Relaxed surfaces of B2Pt10Ag7Ga (Cm)

Miller indices refer to the conventional cell with roughly a = 4.9 Å, b = 8.5 Å, c = 14.6 Å, beta = 90.0°. A slab's termination, or an adsorbate's site, needn't be the most stable one. Unless it was free, the lattice is the bulk crystal's, which may come from another functional.

A (001) slab (7 Ag, 2 B, 1 Ga and 10 Pt atoms), relaxed in RPBE with the first 9 atoms held:
20
Lattice="4.9663 0 0 -2.4842 4.3004 0 0 0 26.9605" pbc="T T F"
Ag 4.11 1.389 5.93
Ag -0.854 4.254 5.93
Ga 1.622 2.81 6.332
Pt 2.437 1.384 8.366
Pt -0.021 2.802 8.366
Pt 2.472 4.282 8.355
Pt 0.804 1.392 10.723
Ag 3.288 2.834 10.749
Ag 0.809 4.264 10.749
Pt 4.15 1.41 13.164
Pt 1.622 2.809 13.154
Pt -0.855 4.299 13.164
B 2.489 1.42 14.599
B -0.016 2.865 14.599
Pt 4.137 1.43 16.031
Pt 1.653 2.864 16.025
Pt -0.831 4.298 16.031
Ag 3.316 0 18.496
Ag 0.823 1.426 18.489
Ag -1.659 2.872 18.496

A (001) slab with C added as an adsorbate (21 Ag, 6 B, 1 C, 3 Ga and 30 Pt atoms), relaxed in RPBE with the first 33 atoms held:
61
Lattice="-0.002 8.6008 0 -7.4485 -4.3004 0 0 0 26.9605" pbc="T T F"
Ag -6.62 -2.866 5.97
Ag -4.137 -1.421 5.961
Ag -6.612 0.007 5.961
Ag -1.645 0.007 5.961
Ag -4.138 1.435 5.97
Ag -6.621 2.879 5.961
Ag -1.655 2.879 5.961
Ag -4.129 4.308 5.961
Ag -1.656 5.735 5.97
Pt -5.795 -1.436 8.433
Pt -3.312 -0.001 8.427
Pt -5.794 1.432 8.427
Pt -0.828 1.432 8.427
Pt -3.313 2.865 8.433
Pt -5.797 4.3 8.427
Pt -0.83 4.3 8.427
Pt -3.312 5.732 8.427
Pt -0.831 7.165 8.433
B -2.496 -1.434 9.86
B -7.443 1.422 9.86
B -2.477 1.422 9.86
B -4.98 2.867 9.86
B -0.014 2.867 9.86
B -4.961 5.722 9.86
Pt -5.829 -1.494 11.309
Pt -3.338 -0.005 11.293
Pt -5.785 1.408 11.293
Pt -0.818 1.408 11.293
Pt -3.346 2.806 11.309
Pt -5.822 4.296 11.293
Pt -0.856 4.296 11.293
Pt -3.303 5.708 11.293
Pt -0.864 7.107 11.309
Pt -6.641 -2.896 13.737
Ag -4.171 -1.457 13.718
Ag -6.647 -0.023 13.726
Ag -1.676 -0.031 13.701
Pt -4.167 1.399 13.739
Ag -6.651 2.837 13.713
Ag -1.678 2.84 13.714
Ag -4.158 4.263 13.713
Pt -1.686 5.701 13.734
Pt -5.008 -0.006 16.137
Pt -0.012 0.005 16.084
Pt -2.535 1.394 16.084
Pt -5.001 2.802 16.114
Pt -0.017 2.826 16.117
Pt -2.484 4.281 16.112
Pt -5.002 5.677 16.094
Pt -0.055 5.703 16.128
Pt -2.518 7.113 16.091
Ga -5.796 -1.547 18.143
Ga -3.347 2.801 18.136
Ga -0.926 7.313 18.118
Ag -3.346 -0.052 18.523
Ag -0.863 1.389 18.529
Ag -5.796 4.245 18.569
Ag -3.311 5.651 18.555
Ag -5.737 1.362 18.746
Ag -0.835 4.153 18.669
C -0.276 6.046 19.423

A (001) slab with C added as an adsorbate (21 Ag, 6 B, 1 C, 3 Ga and 30 Pt atoms), relaxed in RPBE with the first 33 atoms held:
61
Lattice="-0.002 8.6008 0 -7.4485 -4.3004 0 0 0 26.9605" pbc="T T F"
Ag -6.62 -2.866 5.97
Ag -4.137 -1.421 5.961
Ag -6.612 0.007 5.961
Ag -1.645 0.007 5.961
Ag -4.138 1.435 5.97
Ag -6.621 2.879 5.961
Ag -1.655 2.879 5.961
Ag -4.129 4.308 5.961
Ag -1.656 5.735 5.97
Pt -5.795 -1.436 8.433
Pt -3.312 -0.001 8.427
Pt -5.794 1.432 8.427
Pt -0.828 1.432 8.427
Pt -3.313 2.865 8.433
Pt -5.797 4.3 8.427
Pt -0.83 4.3 8.427
Pt -3.312 5.732 8.427
Pt -0.831 7.165 8.433
B -2.496 -1.434 9.86
B -7.443 1.422 9.86
B -2.477 1.422 9.86
B -4.98 2.867 9.86
B -0.014 2.867 9.86
B -4.961 5.722 9.86
Pt -5.829 -1.494 11.309
Pt -3.338 -0.005 11.293
Pt -5.785 1.408 11.293
Pt -0.818 1.408 11.293
Pt -3.346 2.806 11.309
Pt -5.822 4.296 11.293
Pt -0.856 4.296 11.293
Pt -3.303 5.708 11.293
Pt -0.864 7.107 11.309
Pt -6.638 -2.898 13.743
Ag -4.157 -1.46 13.71
Ag -6.635 -0.032 13.723
Ag -1.671 -0.027 13.72
Pt -4.156 1.402 13.73
Ag -6.646 2.84 13.723
Ag -1.668 2.836 13.709
Ag -4.149 4.267 13.704
Pt -1.674 5.697 13.738
Pt -4.963 -0.006 16.096
Pt -0.022 -0.002 16.122
Pt -2.507 1.413 16.108
Pt -4.986 2.815 16.087
Pt -0.014 2.816 16.135
Pt -2.481 4.276 16.103
Pt -4.991 5.683 16.087
Pt -0.056 5.682 16.117
Pt -2.496 7.111 16.099
Ga -5.744 -1.482 18.123
Ga -0.869 7.124 18.143
Ga -3.5 2.848 18.155
Ag -5.839 1.395 18.524
Ag -5.832 4.275 18.539
Ag -3.331 -0.05 18.554
Ag -0.832 1.35 18.64
Ag -0.825 4.301 18.645
Ag -3.334 5.708 18.571
C -2.101 2.822 19.518

A (001) slab with CH3 added as an adsorbate (21 Ag, 6 B, 1 C, 3 Ga, 3 H and 30 Pt atoms), relaxed in RPBE with the first 33 atoms held:
64
Lattice="-0.002 8.6008 0 -7.4485 -4.3004 0 0 0 26.9605" pbc="T T F"
Ag -6.62 -2.866 5.97
Ag -4.137 -1.421 5.961
Ag -6.612 0.007 5.961
Ag -1.645 0.007 5.961
Ag -4.138 1.435 5.97
Ag -6.621 2.879 5.961
Ag -1.655 2.879 5.961
Ag -4.129 4.308 5.961
Ag -1.656 5.735 5.97
Pt -5.795 -1.436 8.433
Pt -3.312 -0.001 8.427
Pt -5.794 1.432 8.427
Pt -0.828 1.432 8.427
Pt -3.313 2.865 8.433
Pt -5.797 4.3 8.427
Pt -0.83 4.3 8.427
Pt -3.312 5.732 8.427
Pt -0.831 7.165 8.433
B -2.496 -1.434 9.86
B -7.443 1.422 9.86
B -2.477 1.422 9.86
B -4.98 2.867 9.86
B -0.014 2.867 9.86
B -4.961 5.722 9.86
Pt -5.829 -1.494 11.309
Pt -3.338 -0.005 11.293
Pt -5.785 1.408 11.293
Pt -0.818 1.408 11.293
Pt -3.346 2.806 11.309
Pt -5.822 4.296 11.293
Pt -0.856 4.296 11.293
Pt -3.303 5.708 11.293
Pt -0.864 7.107 11.309
Pt -6.633 -2.887 13.724
Ag -4.155 -1.452 13.706
Ag -6.636 -0.021 13.714
Ag -1.667 -0.026 13.705
Pt -4.155 1.406 13.73
Ag -6.646 2.846 13.708
Ag -1.672 2.846 13.712
Ag -4.147 4.273 13.707
Pt -1.673 5.701 13.747
Pt -4.989 -0.005 16.098
Pt -0.011 0.006 16.079
Pt -2.524 1.408 16.083
Pt -4.989 2.818 16.079
Pt -0.018 2.841 16.115
Pt -2.492 4.278 16.132
Pt -5.005 5.701 16.072
Pt -0.053 5.703 16.124
Pt -2.504 7.117 16.087
Ga -5.808 -1.496 18.13
Ga -3.372 2.802 18.134
Ga -0.867 7.182 18.115
Ag -3.337 -0.029 18.531
Ag -5.806 1.41 18.529
Ag -0.863 1.409 18.525
Ag -5.829 4.272 18.52
Ag -3.364 5.717 18.52
Ag -0.859 4.3 18.684
C -0.855 4.322 20.878
H -7.306 -0.279 21.214
H -1.612 3.608 21.216
H -1.093 5.335 21.219

A (001) slab with CH3 added as an adsorbate (21 Ag, 6 B, 1 C, 3 Ga, 3 H and 30 Pt atoms), relaxed in RPBE with the first 27 atoms held:
64
Lattice="-0.002 8.6008 0 -7.4485 -4.3004 0 0 0 26.9605" pbc="T T F"
Ag -3.336 -0.047 5.93
Ag -5.822 1.389 5.93
Ag -0.856 1.389 5.93
Ag -5.82 4.254 5.93
Ag -0.854 4.254 5.93
Ag -3.34 5.689 5.93
Ga -5.827 -1.49 6.332
Ga -3.344 2.81 6.332
Ga -0.862 7.11 6.332
Pt -4.977 -0.018 8.355
Pt -2.529 1.384 8.366
Pt -4.987 2.802 8.366
Pt -0.021 2.802 8.366
Pt -2.495 4.282 8.355
Pt -5.014 5.684 8.366
Pt -0.047 5.684 8.366
Pt -2.505 7.103 8.366
Pt -0.013 8.583 8.355
Pt -6.645 -2.908 10.723
Ag -4.161 -1.467 10.749
Ag -6.639 -0.036 10.749
Ag -1.673 -0.036 10.749
Pt -4.163 1.392 10.723
Ag -6.645 2.834 10.749
Ag -1.679 2.834 10.749
Ag -4.157 4.264 10.749
Pt -1.681 5.692 10.723
Pt -5.83 -1.496 13.15
Pt -3.341 -0.002 13.162
Pt -5.781 1.406 13.162
Pt -0.819 1.41 13.161
Pt -3.346 2.806 13.153
Pt -5.82 4.297 13.161
Pt -0.855 4.3 13.158
Pt -3.3 5.711 13.158
Pt -0.861 7.112 13.152
B -2.494 -1.44 14.602
B -2.472 1.42 14.61
B -4.985 2.87 14.61
B -0.006 2.852 14.612
B -4.978 5.722 14.612
B -0.002 5.721 14.602
Pt -5.8 -1.444 16.046
Pt -3.314 -0.004 16.019
Pt -5.797 1.428 16.019
Pt -0.812 1.424 16.04
Pt -3.31 2.87 16.014
Pt -5.811 4.31 16.04
Pt -0.828 4.289 16.017
Pt -3.323 5.729 16.017
Pt -0.826 7.173 16.015
Ag -4.125 -1.414 18.476
Ag -6.611 0.021 18.476
Ag -1.645 0.001 18.468
Ag -4.139 1.434 18.465
Ag -6.627 2.876 18.468
Ag -1.662 2.883 18.463
Ag -4.122 4.304 18.463
Ag -1.657 5.733 18.47
Ag -6.608 -2.844 18.689
C -6.546 -2.737 20.891
H -6.023 -1.832 21.212
H -0.136 1.567 21.234
H -6.026 4.966 21.234

A (001) slab with CH3 added as an adsorbate (21 Ag, 6 B, 1 C, 3 Ga, 3 H and 30 Pt atoms), relaxed in RPBE with the first 33 atoms held:
64
Lattice="-0.002 8.6008 0 -7.4485 -4.3004 0 0 0 26.9605" pbc="T T F"
Ag -6.62 -2.866 5.97
Ag -4.137 -1.421 5.961
Ag -6.612 0.007 5.961
Ag -1.645 0.007 5.961
Ag -4.138 1.435 5.97
Ag -6.621 2.879 5.961
Ag -1.655 2.879 5.961
Ag -4.129 4.308 5.961
Ag -1.656 5.735 5.97
Pt -5.795 -1.436 8.433
Pt -3.312 -0.001 8.427
Pt -5.794 1.432 8.427
Pt -0.828 1.432 8.427
Pt -3.313 2.865 8.433
Pt -5.797 4.3 8.427
Pt -0.83 4.3 8.427
Pt -3.312 5.732 8.427
Pt -0.831 7.165 8.433
B -2.496 -1.434 9.86
B -7.443 1.422 9.86
B -2.477 1.422 9.86
B -4.98 2.867 9.86
B -0.014 2.867 9.86
B -4.961 5.722 9.86
Pt -5.829 -1.494 11.309
Pt -3.338 -0.005 11.293
Pt -5.785 1.408 11.293
Pt -0.818 1.408 11.293
Pt -3.346 2.806 11.309
Pt -5.822 4.296 11.293
Pt -0.856 4.296 11.293
Pt -3.303 5.708 11.293
Pt -0.864 7.107 11.309
Ag -4.169 -1.471 13.723
Ag -6.638 -0.046 13.723
Ag -1.673 -0.039 13.704
Pt -4.17 1.38 13.737
Ag -6.648 2.832 13.704
Ag -1.672 2.832 13.712
Ag -4.162 4.269 13.712
Pt -1.679 5.695 13.728
Pt -6.642 -2.904 13.756
Pt -4.982 -0.027 16.144
Pt -2.527 1.395 16.068
Pt -4.978 2.81 16.068
Pt -2.5 4.272 16.08
Pt -0.045 5.691 16.088
Pt -2.5 7.108 16.088
Pt -0.017 8.576 16.088
Pt -0.008 2.813 16.164
Pt -5.011 5.7 16.164
Ga -3.351 2.798 18.136
Ga -5.805 -1.453 18.22
Ga -0.868 7.1 18.157
Ag -3.315 -0.045 18.508
Ag -0.917 1.336 18.475
Ag -5.831 1.407 18.508
Ag -5.835 4.175 18.475
Ag -0.894 4.28 18.502
Ag -3.297 5.667 18.502
C -5.918 -1.648 20.306
H -5.409 -2.556 20.66
H -6.958 -1.661 20.66
H -5.411 -0.77 20.73
